Relaxed crystal structures

CaAuSi (P-6m2), no spin, relaxed in r2SCAN:
{"group": "P-6m2", "cell": {"a": 4.249, "c": 4.189}, "sites": [["Ca", "1a", 0, 0, 0], ["Au", "1d", "1/3", "2/3", 0.5], ["Si", "1f", "2/3", "1/3", 0.5]]}

CaAuGe (P-6m2), relaxed in r2SCAN:
{"group": "P-6m2", "cell": {"a": 4.536, "c": 7.128}, "sites": [["Ca", "1a", 0, 0, 0], ["Ca", "1b", 0, 0, 0.5], ["Au", "2h", "1/3", "2/3", 0.2495], ["Ge", "2i", "2/3", "1/3", 0.2854]]}

SrAuGe (P-6m2), no spin, relaxed in r2SCAN:
{"group": "P-6m2", "cell": {"a": 4.451, "c": 4.4}, "sites": [["Sr", "1a", 0, 0, 0], ["Au", "1d", "1/3", "2/3", 0.5], ["Ge", "1f", "2/3", "1/3", 0.5]]}

SrCaAu2Si2 (P-6m2), relaxed in r2SCAN:
{"group": "P-6m2", "cell": {"a": 4.509, "c": 7.382}, "sites": [["Sr", "1a", 0, 0, 0], ["Ca", "1b", 0, 0, 0.5], ["Au", "2h", "1/3", "2/3", 0.2752], ["Si", "2i", "2/3", "1/3", 0.3111]]}

BaAuSn (P-6m2), relaxed in r2SCAN:
{"group": "P-6m2", "cell": {"a": 4.814, "c": 4.711}, "sites": [["Ba", "1a", 0, 0, 0], ["Au", "1f", "2/3", "1/3", 0.5], ["Sn", "1d", "1/3", "2/3", 0.5]]}

NaCaAu2Si2 (P-6m2), no spin, relaxed in r2SCAN:
{"group": "P-6m2", "cell": {"a": 4.421, "c": 6.842}, "sites": [["Na", "1a", 0, 0, 0], ["Ca", "1b", 0, 0, 0.5], ["Au", "2h", "1/3", "2/3", 0.2315], ["Si", "2i", "2/3", "1/3", 0.1903]]}

KSrAu2Si2 (P-6m2), relaxed in r2SCAN:
{"group": "P-6m2", "cell": {"a": 4.25, "c": 9.878}, "sites": [["Sr", "1a", 0, 0, 0], ["K", "1b", 0, 0, 0.5], ["Au", "2h", "1/3", "2/3", 0.2342], ["Si", "2i", "2/3", "1/3", 0.2282]]}

SrLaAu2Si2 (P-6m2), no spin, relaxed in r2SCAN:
{"group": "P-6m2", "cell": {"a": 4.298, "c": 8.993}, "sites": [["Sr", "1a", 0, 0, 0], ["La", "1b", 0, 0, 0.5], ["Au", "2h", "1/3", "2/3", 0.2521], ["Si", "2i", "2/3", "1/3", 0.2632]]}

SrYAu2Si2 (P-6m2), relaxed in r2SCAN:
{"group": "P-6m2", "cell": {"a": 4.274, "c": 8.575}, "sites": [["Sr", "1a", 0, 0, 0], ["Y", "1b", 0, 0, 0.5], ["Au", "2h", "1/3", "2/3", 0.2724], ["Si", "2i", "2/3", "1/3", 0.27]]}

CaLuAu2Si2 (P-6m2), no spin, relaxed in r2SCAN:
{"group": "P-6m2", "cell": {"a": 4.309, "c": 7.478}, "sites": [["Ca", "1a", 0, 0, 0], ["Lu", "1b", 0, 0, 0.5], ["Au", "2h", "1/3", "2/3", 0.2551], ["Si", "2i", "2/3", "1/3", 0.2865]]}

CaLaAu2Ge2 (P-6m2), relaxed in r2SCAN:
{"group": "P-6m2", "cell": {"a": 4.473, "c": 7.863}, "sites": [["La", "1a", 0, 0, 0], ["Ca", "1b", 0, 0, 0.5], ["Au", "2h", "1/3", "2/3", 0.2721], ["Ge", "2i", "2/3", "1/3", 0.2428]]}
